Relaxed structures: Pnnm NiSb2(110) on P63mc MoN(10-10)

2 cells of NiSb2(110) on 2 of MoN(10-10), with [1-10] along [1-213]; the film is strained by +4.6% and −1.4% in the plane and −1.0% along its normal. The learned potential PET-MAD placed the film on the substrate, for up to three pairs of terminations. DFT then relaxed up to 6 Å on each side of the interface, with the rest of the substrate held and the rest of the film rigid, and the same atoms of each slab alone.

The strained slab of Pnnm NiSb2(110) alone (12 Ni and 24 Sb atoms), relaxed in r2SCAN+rVV10:
36
Lattice="5.6371 5.7333 0 -5.6371 5.7333 0 0 0 24" pbc="T T F"
Sb 1.707 2.102 6.765
Sb -1.112 4.968 6.765
Ni 1.355 4.585 7.332
Ni -1.463 7.452 7.332
Ni 0.022 0.353 7.379
Ni -2.796 3.219 7.379
Sb 3.895 4.27 7.534
Sb 1.077 7.137 7.534
Sb -1.345 1.823 8.779
Sb -4.164 4.689 8.779
Sb 0.593 3.806 9.536
Sb -2.225 6.673 9.537
Sb 3.904 4.318 10.47
Sb 1.086 7.185 10.47
Ni 2.176 2.534 11.142
Ni -0.643 5.4 11.142
Ni 3.581 6.835 11.092
Ni 0.762 9.702 11.092
Sb 0.445 0.761 11.647
Sb -2.374 3.628 11.647
Sb 0.881 4.07 12.749
Sb -1.937 6.936 12.749
Sb 2.816 6.046 13.428
Sb -0.003 8.913 13.428
Sb 0.47 0.803 14.61
Sb -2.348 3.67 14.61
Ni 0.151 3.323 14.997
Ni 4.354 4.733 14.957
Ni -2.667 6.189 14.997
Ni 1.536 7.6 14.957
Sb 2.625 2.943 15.761
Sb -0.193 5.809 15.761
Sb 3.038 6.25 16.594
Sb 0.22 9.117 16.594
Sb -0.572 2.568 17.246
Sb -3.391 5.435 17.246

The interface (48 Mo, 48 N, 12 Ni and 24 Sb atoms), relaxed in r2SCAN+rVV10:
132
Lattice="5.6371 5.7333 0 -5.6371 5.7333 0 0 0 40.32" pbc="T T F"
N -1.377 2.861 7.425
N -1.415 5.728 7.414
N 4.222 5.728 7.414
N -1.377 8.595 7.425
Mo -0.091 1.385 8.166
Mo -2.741 4.26 8.178
Mo -0.093 4.346 8.165
Mo 2.896 4.26 8.178
Mo -0.091 7.118 8.166
Mo -2.741 7.201 8.179
Mo 2.896 7.201 8.179
Mo -0.092 10.08 8.165
N 1.39 2.864 8.642
N -4.2 5.729 8.647
N 1.437 5.729 8.647
N 1.39 8.597 8.642
N -1.402 1.429 9.729
N -1.393 4.292 9.728
N -1.402 7.163 9.729
N -1.393 10.026 9.728
Mo 2.782 2.87 10.426
Mo 2.782 8.604 10.426
Mo 0.021 2.856 10.542
Mo -5.591 5.734 10.46
Mo -2.838 5.723 10.463
Mo 0.046 5.734 10.46
Mo 2.799 5.723 10.463
Mo 0.021 8.589 10.542
N -4.199 4.301 11.333
N 1.438 4.301 11.333
N -4.188 7.159 11.332
N 1.449 7.159 11.332
N -1.351 5.732 12.142
N 4.286 5.732 12.142
N -1.526 2.866 12.155
N -1.526 8.599 12.155
Mo 0.01 1.549 12.938
Mo 0.01 4.184 12.938
Mo 0.01 7.282 12.938
Mo 0.01 9.918 12.938
Mo -2.809 4.416 13.071
Mo 2.828 4.416 13.071
Mo -2.809 7.051 13.071
Mo 2.828 7.051 13.071
N 1.456 2.867 13.833
N -4.359 5.733 13.832
N 1.278 5.733 13.832
N 1.456 8.6 13.833
N -1.362 1.435 14.66
N -1.363 4.299 14.66
N -1.363 7.168 14.66
N -1.362 10.032 14.66
Mo -2.809 5.733 15.353
Mo 2.828 5.733 15.353
Mo -0.025 2.867 15.487
Mo 2.793 2.867 15.487
Mo -0.025 8.6 15.487
Mo 2.793 8.6 15.487
Mo -5.627 5.733 15.621
Mo 0.01 5.733 15.621
N -4.185 4.301 16.308
N 1.427 4.29 16.318
N -4.177 7.169 16.335
N 1.461 7.167 16.314
N -1.365 2.839 17.137
N -1.523 5.715 17.147
N 4.124 5.711 17.145
N -1.38 8.592 17.137
Mo -0.005 7.074 17.929
Mo -0.003 1.31 17.962
Mo -2.798 4.196 18.029
Mo 2.83 4.209 18.014
Mo 0.004 4.338 17.985
Mo 0.007 10.087 17.969
Mo -2.806 7.238 18.075
Mo 2.84 7.221 18.062
N 1.445 5.717 18.743
N 1.351 8.57 18.728
N 1.322 2.844 18.807
N -4.168 5.713 18.78
N 4.223 4.31 19.625
N -1.335 1.453 19.674
N -1.463 4.304 19.696
N -1.34 7.19 19.702
Mo 0.038 5.621 20.291
Mo 2.835 5.778 20.34
Mo 2.791 8.561 20.32
Mo -2.848 5.849 20.356
Mo -2.84 8.539 20.375
Mo 0.048 8.765 20.369
Mo 0.028 11.41 20.431
Mo 0.013 3.002 20.488
N 1.337 7.134 21.066
N 1.417 1.467 21.224
N -4.125 4.297 21.172
N 1.428 4.336 21.192
Ni 0.237 4.51 22.739
Sb -1.297 9.112 22.725
Ni -3.049 7.276 22.768
Ni 4.204 5.901 22.878
Ni 1.424 9.139 22.892
Sb -1.559 2.771 23.001
Sb 1.765 6.432 23.009
Sb -4.708 5.735 23.661
Sb -1.332 6.027 24.28
Sb 1.51 3.181 24.519
Sb 0.582 8.133 25.206
Sb 3.493 5.177 25.314
Sb -1.694 2.863 26.21
Sb -4.508 5.709 26.473
Ni -1.991 5.37 26.74
Ni 0.781 2.508 26.827
Ni 2.207 6.816 26.805
Ni -0.616 9.658 26.881
Sb 0.477 5.028 27.366
Sb -2.341 7.895 27.366
Sb 3.733 5.47 28.468
Sb 0.914 8.336 28.468
Sb 0.03 1.713 29.147
Sb -2.788 4.58 29.147
Sb 0.503 5.07 30.329
Sb -2.315 7.937 30.329
Ni -1.25 3.267 30.676
Ni 3.003 4.723 30.716
Ni -4.068 6.133 30.676
Ni 0.184 7.59 30.716
Sb 2.658 7.21 31.48
Sb -0.16 10.076 31.48
Sb 0.252 1.917 32.313
Sb -2.566 4.783 32.313
Sb 2.279 3.968 32.965
Sb -0.54 6.835 32.965

The interface (48 Mo, 48 N, 12 Ni and 24 Sb atoms), relaxed in r2SCAN+rVV10:
132
Lattice="5.6371 5.7333 0 -5.6371 5.7333 0 0 0 40.32" pbc="T T F"
N -1.426 4.296 7.226
N 4.211 4.296 7.226
N -1.423 7.158 7.225
N 4.214 7.158 7.225
Mo -2.694 5.731 7.927
Mo 2.943 5.731 7.927
Mo -2.75 2.859 8.011
Mo -0.098 2.867 7.96
Mo -0.059 5.729 8.012
Mo 5.578 5.729 8.012
Mo -2.75 8.592 8.011
Mo -0.098 8.6 7.96
N 1.407 4.297 8.439
N -4.233 7.159 8.441
N 1.404 7.159 8.441
N 1.407 10.031 8.439
N -1.361 2.859 9.542
N -1.486 5.726 9.528
N 4.151 5.726 9.528
N -1.361 8.592 9.542
Mo 0.027 1.347 10.264
Mo -2.85 4.21 10.324
Mo 2.787 4.21 10.324
Mo 0.027 4.373 10.262
Mo 0.027 7.081 10.264
Mo -2.852 7.248 10.322
Mo 2.785 7.248 10.322
Mo 0.027 10.106 10.262
N 1.301 2.862 11.134
N -4.188 5.728 11.136
N 1.45 5.728 11.136
N 1.301 8.595 11.134
N -1.379 1.433 11.952
N -1.381 4.3 11.951
N -1.379 7.166 11.952
N -1.381 10.033 11.951
Mo -2.809 2.867 12.674
Mo -2.809 8.6 12.674
Mo -2.844 5.733 12.807
Mo -0.025 5.733 12.807
Mo 2.793 5.733 12.807
Mo 5.612 5.733 12.807
Mo 0.01 2.867 12.941
Mo 0.01 8.6 12.941
N -4.181 4.301 13.634
N 1.456 4.301 13.634
N -4.181 7.165 13.634
N 1.456 7.165 13.634
N -1.54 2.867 14.462
N -1.362 5.733 14.461
N 4.275 5.733 14.461
N -1.54 8.6 14.462
Mo 0.01 1.549 15.223
Mo 0.01 4.184 15.223
Mo 0.01 7.282 15.223
Mo 0.01 9.918 15.223
Mo -2.809 4.416 15.357
Mo 2.828 4.416 15.357
Mo -2.809 7.051 15.357
Mo 2.828 7.051 15.357
N 1.464 2.876 16.143
N -4.346 5.718 16.109
N 1.272 5.737 16.123
N 1.446 8.594 16.159
N -1.331 1.439 16.942
N -1.4 4.287 16.948
N -1.392 10.011 16.944
N -1.354 7.174 16.962
Mo -2.821 5.766 17.688
Mo 2.822 5.77 17.674
Mo -0.024 2.915 17.814
Mo 2.808 8.544 17.837
Mo -2.823 8.578 17.839
Mo -0.02 8.642 17.829
Mo -0.019 5.684 17.899
Mo -0.005 11.397 17.883
N 1.398 1.421 18.504
N -4.162 4.274 18.578
N 1.478 4.341 18.588
N 1.411 7.146 18.621
N 4.115 5.715 19.396
N -1.376 2.841 19.507
N -1.52 5.696 19.494
N -1.362 8.607 19.549
Mo 0.017 1.339 20.086
Mo -0.015 4.338 20.142
Mo 0 7.065 20.13
Mo -2.889 7.21 20.136
Mo 2.746 4.149 20.228
Mo 0.023 10.136 20.153
Mo 2.761 7.266 20.292
Mo -2.866 4.116 20.354
N 1.254 2.859 20.805
N -4.1 5.722 20.83
N 1.398 5.723 21.041
N 1.249 8.59 21.058
Sb 4.533 5.909 22.327
Sb -2.779 7.885 22.808
Ni 1.895 8.621 22.848
Sb -1.181 3.731 22.868
Sb 1.416 6.034 23.154
Ni 0.439 1.628 23.862
Ni 3.253 4.443 23.928
Ni -1.052 6.103 23.872
Sb -3.572 5.37 24.172
Sb -0.369 8.578 24.312
Sb 1.605 3.24 25.506
Sb 4.515 6.086 25.474
Sb -0.312 5.268 26.135
Sb 2.569 8.072 26.081
Sb -3.529 5.665 27.134
Sb -0.687 8.559 27.216
Ni -1.785 3.885 27.74
Ni 1.034 6.752 27.74
Ni -3.193 8.187 27.74
Ni -0.374 11.054 27.74
Sb -0.053 2.107 28.357
Sb 2.765 4.973 28.357
Sb -0.492 5.427 29.364
Sb 2.326 8.294 29.364
Sb -2.422 7.402 30.022
Sb 0.397 10.269 30.022
Sb -0.057 2.117 31.27
Sb 2.761 4.983 31.27
Ni 0.25 4.644 31.567
Ni -3.927 6.062 31.563
Ni 3.068 7.51 31.567
Ni -1.108 8.929 31.563
Sb -2.231 4.258 32.373
Sb 0.587 7.124 32.373
Sb -2.412 7.391 33.137
Sb 0.406 10.258 33.137

The strained slab of Pnnm NiSb2(110) alone (12 Ni and 24 Sb atoms), relaxed in r2SCAN+rVV10:
36
Lattice="5.6371 5.7333 0 -5.6371 5.7333 0 0 0 24" pbc="T T F"
Sb 4.534 6.089 6.68
Sb -2.963 8.011 6.959
Sb 1.493 6.38 7.436
Sb -1.326 3.525 7.461
Ni -1.119 6.158 8.101
Ni 0.421 1.686 8.181
Ni 3.243 4.542 8.195
Ni 1.921 8.795 8.153
Sb -3.567 5.532 8.581
Sb -0.529 8.621 8.608
Sb 1.642 3.302 9.734
Sb 4.515 6.105 9.747
Sb -0.303 5.317 10.331
Sb 2.594 8.099 10.4
Sb -3.515 5.731 11.478
Sb -0.704 8.587 11.493
Ni 2.45 2.496 12.022
Ni -1.779 3.928 12.022
Ni 5.269 5.363 12.022
Ni 1.039 6.794 12.022
Sb -0.047 2.149 12.638
Sb 2.771 5.016 12.638
Sb -0.486 5.47 13.646
Sb 2.332 8.336 13.646
Sb -2.416 7.445 14.304
Sb 0.403 10.311 14.304
Sb -0.051 2.159 15.552
Sb 2.767 5.026 15.552
Ni 0.255 4.686 15.848
Ni -3.921 6.105 15.844
Ni 3.074 7.553 15.848
Ni -1.102 8.971 15.844
Sb -2.226 4.3 16.655
Sb 0.593 7.167 16.655
Sb -2.407 7.433 17.419
Sb 0.412 10.3 17.419
